Relaxed surfaces of Pb24HfTi7O40 (P1)

Miller indices refer to the conventional cell with roughly a = 12.0 Å, b = 12.0 Å, c = 11.3 Å, alpha = 118.1°, beta = 114.4°, gamma = 78.8°. A slab's termination, or an adsorbate's site, needn't be the most stable one. Unless it was free, the lattice is the bulk crystal's, which may come from another functional.

A (100) slab (1 Hf, 40 O, 24 Pb and 7 Ti atoms), relaxed in r2SCAN with the first 24 atoms held:
72
Lattice="11.3485 0 0 -5.6641 10.5604 0 0 0 25.8375" pbc="T T F"
O 4.708 3.737 11.149
O 1.964 3.612 11.212
O 7.562 3.64 11.212
O -1.071 3.788 11.191
O -0.274 8.531 11.803
O 5.393 8.509 11.812
O -3.127 9.986 12.135
O 2.549 10.004 12.131
Pb -5.271 10.454 12.785
Pb 0.415 10.477 12.787
Pb 3.226 2.809 12.893
Pb 8.829 2.832 12.908
Pb -2.471 8.057 12.984
Pb 3.191 8.062 12.976
Pb 0.287 5.232 13.091
Pb 5.97 5.229 13.058
O 3.836 4.763 13.719
O -1.85 4.766 13.755
O 0.979 3.267 14.037
O 6.619 3.273 14.033
O -1.194 8.885 14.655
O 4.472 8.865 14.663
O -3.977 8.977 14.727
O 1.691 9.013 14.712
Pb 2.94 7.718 7.74
Pb -2.742 7.779 7.713
Pb 5.669 5.29 7.834
Pb -0.102 5.376 7.758
O 0.264 3.398 8.445
O 3.465 5.629 8.375
O -2.3 5.678 8.35
O 6.054 3.334 8.638
O -1.135 8.573 8.937
O 4.54 8.564 8.935
O -3.908 8.665 9.46
O 1.759 8.657 9.47
O 0.289 6.223 9.859
O 5.997 6.246 9.881
Pb 2.714 0.061 10.049
Pb 8.363 0.08 10.036
Ti 0.134 8.012 10.07
Ti 5.814 8.034 10.072
Hf 0.394 2.877 10.283
Ti 6.114 2.88 10.351
O 0.573 0.935 10.599
O 6.284 1.07 10.643
Pb -2.533 5.494 10.564
Pb 3.25 5.457 10.581
O 5.785 6.332 15.238
O 0.117 6.35 15.237
Pb 3.159 0.151 15.269
Pb 8.861 0.157 15.269
Ti 5.95 8.144 15.52
Ti 0.282 8.164 15.514
Ti 0.552 2.754 15.767
Ti 6.22 2.768 15.772
Pb -1.992 5.404 15.848
Pb 3.678 5.401 15.818
O 0.358 0.966 15.957
O 6.034 0.983 15.965
O -1.062 3.408 16.383
O 4.604 3.415 16.389
O 1.821 3.281 16.912
O 7.504 3.302 16.899
O 0.345 8.627 17.223
O 6.008 8.613 17.228
O 2.921 0.36 17.472
O 8.604 0.373 17.469
Pb 0.716 0.022 18.002
Pb 6.401 0.033 18.002
Pb 3.425 2.458 18.106
Pb 9.101 2.47 18.103

A (1-10) slab (2 Hf, 80 O, 48 Pb and 14 Ti atoms), relaxed in r2SCAN with the first 78 atoms held:
144
Lattice="11.3485 0 0 -0.6861 15.2097 0 0 0 32.0071" pbc="T T F"
O 4.887 10.676 11.803
O 10.565 10.697 11.814
O 2.183 0.18 12.3
O 7.853 0.181 12.313
O 0.11 2.397 12.513
O 5.762 2.386 12.509
O 0.249 5.412 12.585
O 5.957 5.405 12.583
Pb 0.059 0.049 13.107
Pb 5.725 0.037 13.116
O 3.435 12.782 13.244
Pb 5.265 7.451 13.341
Pb 10.948 7.472 13.315
Ti 4.891 11.674 13.302
Ti 10.564 11.688 13.315
O 9.11 12.795 13.257
O 8.814 6.672 13.439
O 0.661 12.818 13.35
O 6.323 12.822 13.374
Ti 5.78 3.857 13.546
O 3.128 6.648 13.466
Ti 0.104 3.865 13.554
O 1.587 3.807 14.62
O 7.248 3.757 14.635
O 4.365 3.886 14.715
O 10.031 3.877 14.719
O 10.371 10.645 14.812
O 4.704 10.667 14.821
Pb 2.032 13.384 15.102
Pb 7.711 13.405 15.122
Pb 2.843 2.006 15.205
Pb 8.51 1.976 15.222
Pb 8.626 5.601 15.344
Pb 2.507 9.488 15.299
Pb 8.169 9.497 15.298
Pb 2.959 5.596 15.376
O 10.914 6.734 15.63
O 5.261 6.755 15.636
O 1.851 11.439 16.099
O 7.527 11.454 16.109
O -0.289 13.563 16.188
O 0.651 1.586 16.295
O 5.449 13.661 16.317
O 6.34 1.463 16.396
Pb -0.293 11.296 16.887
Pb 5.393 11.31 16.905
O 9.45 8.841 17.047
Pb 5.631 3.519 17.086
Pb -0.078 3.588 17.077
Ti 10.909 7.74 17.121
Ti 5.24 7.759 17.13
O 3.784 8.86 17.056
O 3.512 2.697 17.203
O 9.178 2.688 17.208
O 1.001 8.872 17.172
O 6.669 8.908 17.187
Hf -0.273 15.14 17.315
Ti 5.446 15.125 17.363
O 1.278 15.008 18.472
O 6.876 15.028 18.492
O 4.022 15.14 18.518
O 5.043 6.744 18.642
O 10.718 6.735 18.641
O 9.591 15.145 18.584
Pb 2.369 9.465 18.92
Pb 8.071 9.47 18.922
Pb 3.332 1.669 19.14
Pb 2.848 5.558 19.111
Pb 8.521 5.558 19.097
Pb 2.54 13.241 19.06
Pb 8.143 13.246 19.088
Pb 8.928 1.693 19.154
O -0.091 2.797 19.405
O 5.587 2.818 19.415
O 2.189 7.512 19.914
O 7.868 7.51 19.902
O 0.098 9.717 20.111
O 5.795 9.728 20.115
Pb 7.888 5.67 7.436
Pb 8.208 1.522 7.859
Pb 7.844 12.623 7.951
O 7.377 3.597 8.097
O 9.521 13.955 8.374
O 4.801 1.14 8.501
Pb 1.969 8.467 8.518
O 6.109 6.262 8.591
O -0.243 9.105 8.715
O 6.3 14.176 8.706
O 9.574 6.389 8.829
O 5.452 9.468 8.798
Pb 5.495 3.254 9.223
Ti 10.805 0.022 9.522
Ti 5.82 0.106 9.517
O 1.164 0.563 9.488
O 9.679 1.486 9.51
O 8.646 11.095 9.547
Pb 4.566 11.283 9.516
Pb -0.499 11.279 9.584
Ti 10.599 7.586 9.658
Hf 5.534 7.756 9.676
O 2.564 10.2 9.762
O 6.951 1.572 9.887
O 1.019 7.161 10.187
O 3.818 7.601 10.703
Pb 2.078 1.881 10.93
O 4.29 14.649 11.02
O 6.886 7.862 11.062
O 9.66 8.045 11.118
O 9.886 14.534 11.18
Pb 8.116 5.994 11.448
Pb 8.234 9.845 11.431
Pb 2.178 13.482 11.445
Pb 8.42 2.12 11.488
Pb 2.405 5.727 11.493
Pb 7.786 13.42 11.497
Pb 2.785 9.344 11.765
O -0.063 12.745 19.53
O 5.727 12.742 19.705
Pb 5.333 14.731 20.585
O 9.858 4.996 20.748
Pb 5.831 7.345 20.744
Pb 0.041 7.403 20.711
Pb -0.517 14.603 20.659
O 6.911 5.028 20.759
Ti 0.22 11.389 20.797
Ti 5.643 3.82 20.896
Ti 11.158 3.823 20.888
O 4.075 4.841 20.933
Ti 5.926 11.321 20.928
O 1.332 4.869 21.032
O 1.996 11.6 21.094
O 8.718 14.135 21.072
O 3.156 14.289 21.124
O 7.686 11.427 21.34
O 10.655 12.036 22.209
O 4.879 11.81 22.311
O 5.5 2.75 22.402
O 10.963 2.795 22.412
Pb 2.75 4.676 22.682
Pb 2.944 12.673 22.728
Pb 8.636 12.684 22.796
O 2.558 2.37 22.933
Pb 4.365 1.168 23.151
Pb 0.69 1.38 23.433

A (110) slab (2 Hf, 80 O, 48 Pb and 14 Ti atoms), relaxed in r2SCAN with the first 62 atoms held:
144
Lattice="11.3485 0 0 0.7065 15.2134 0 0 0 30.3124" pbc="T T F"
O 1.665 7.558 11.79
O 7.305 7.559 11.784
O 4.807 0.621 11.994
O 10.483 0.633 11.981
O 2.033 0.725 11.954
O 7.695 0.748 11.95
Ti 0.588 0.731 13.086
Ti 6.263 0.718 13.099
O 3.223 3.522 13.234
O 8.9 3.531 13.218
O 5.739 9.748 13.241
O 11.422 9.743 13.232
Pb 1.079 4.315 13.349
Pb 6.765 4.332 13.334
Ti 1.488 8.576 13.302
Ti 7.161 8.584 13.295
O 8.644 9.652 13.315
O 2.956 9.668 13.364
Pb 6.979 12.115 13.444
Pb 1.339 12.126 13.513
O 0.394 2.264 14.073
O 6.076 2.273 14.051
O 1.296 14.479 14.129
O 6.966 14.47 14.151
O 4.886 12.278 14.34
O 10.569 12.273 14.33
O 1.471 7.593 14.81
O 7.167 7.597 14.799
Pb 3.741 6.412 15.104
Pb 9.443 6.414 15.1
Pb 4.218 10.319 15.122
Pb 9.899 10.301 15.093
Pb 3.879 2.793 15.212
Pb 9.541 2.791 15.203
Pb 10.389 14.245 15.288
Pb 4.636 14.259 15.263
O 7.708 11.405 15.473
O 2.048 11.511 15.593
O 8.041 4.7 15.724
O 5.157 4.571 15.777
O 10.822 4.563 15.796
O 2.374 4.687 15.76
Ti 0.932 4.676 16.893
Ti 6.612 4.685 16.875
O 3.561 7.476 17.021
O 9.24 7.464 17.023
O 11.764 13.687 17.047
O 5.985 13.753 17.04
Pb 1.434 8.284 17.136
Pb 7.116 8.275 17.124
Ti 1.841 12.533 17.104
Hf 7.47 12.485 17.092
O 9.021 13.646 17.181
O 3.271 13.665 17.161
Pb 0.971 0.883 17.299
Pb 6.637 0.909 17.319
O 0.741 6.232 17.843
O 6.415 6.232 17.834
O 6.633 3.228 17.931
O 0.938 3.223 17.953
O 10.186 1.036 18.094
O 4.5 1.064 18.116
Pb 3.535 5.245 7.617
Pb 8.95 5.294 7.639
Pb 9.609 13.317 7.707
Pb 4.082 13.52 7.736
O 2.082 3.65 7.995
O 2.235 12.326 7.975
O 7.471 3.691 8.106
O 7.692 12.35 8.116
Pb 3.44 10.028 8.432
O 10.79 11.782 8.799
O 4.911 11.665 8.863
O 10.561 5.035 9.079
O 4.938 5.058 9.274
Hf 1.058 4.475 9.414
O 2.248 6.096 9.427
Ti 1.095 12.056 9.366
Ti 6.683 4.495 9.496
O 7.823 6.004 9.503
Ti 6.663 11.989 9.499
O 9.343 14.608 9.494
O 3.675 14.696 9.503
Pb 6.759 8.439 9.736
Pb 0.775 8.224 9.777
Pb 6.625 0.335 9.852
Pb 0.934 0.404 9.875
O 1.843 10.449 10.026
O 4.431 8.664 10.236
O 7.19 10.542 10.471
O 0.984 13.522 10.467
O 6.513 13.514 10.496
O 10.063 8.29 10.626
O 1.204 3.456 11.037
O 6.877 3.54 10.992
Pb 3.746 6.633 11.138
Pb 3.507 2.548 11.321
Pb 9.134 2.53 11.301
Pb 9.248 6.343 11.325
Pb 10.035 13.983 11.518
Pb 9.835 10.319 11.555
Pb 4.282 14.036 11.57
Pb 4.258 10.491 11.722
O 7.264 11.435 18.725
O 1.893 11.715 18.709
Pb 4.117 10.275 18.754
Pb 9.68 10.317 18.905
Pb 9.881 6.646 19.04
Pb 4.548 14.377 19.012
Pb 4.198 6.705 19.08
Pb 10.258 14.398 19.085
O 1.902 0.524 19.226
O 7.518 0.345 19.282
Pb 10.101 2.97 19.398
O 5.47 8.502 19.434
O 8.339 8.483 19.362
O 11.119 8.485 19.37
Pb 4.271 2.833 19.485
O 2.649 8.607 19.516
Ti 6.927 8.258 20.545
Ti 1.153 8.267 20.568
O 4.399 11.424 20.559
Ti 1.344 0.743 20.944
Ti 7.128 1.172 20.892
O 10.874 1.17 20.905
O 9.563 11.098 20.873
O 5.252 1.353 20.973
Pb 6.765 11.701 20.997
O 8.036 2.804 21.087
O 1.101 6.56 21.072
O 6.895 6.576 21.15
Pb 2.291 12.083 21.064
O 2.377 2.172 21.565
O 10.739 3.876 21.565
O 2.444 14.359 21.588
O 7.045 9.614 21.698
O 4.933 4.011 21.79
O 0.741 9.47 21.859
O 7.888 0.312 22.165
Pb 1.241 4.64 22.185
Pb 6.914 4.704 22.283
Pb 9.66 2.055 22.597
Pb 10.113 10.047 22.583
Pb 4.25 2.192 22.796
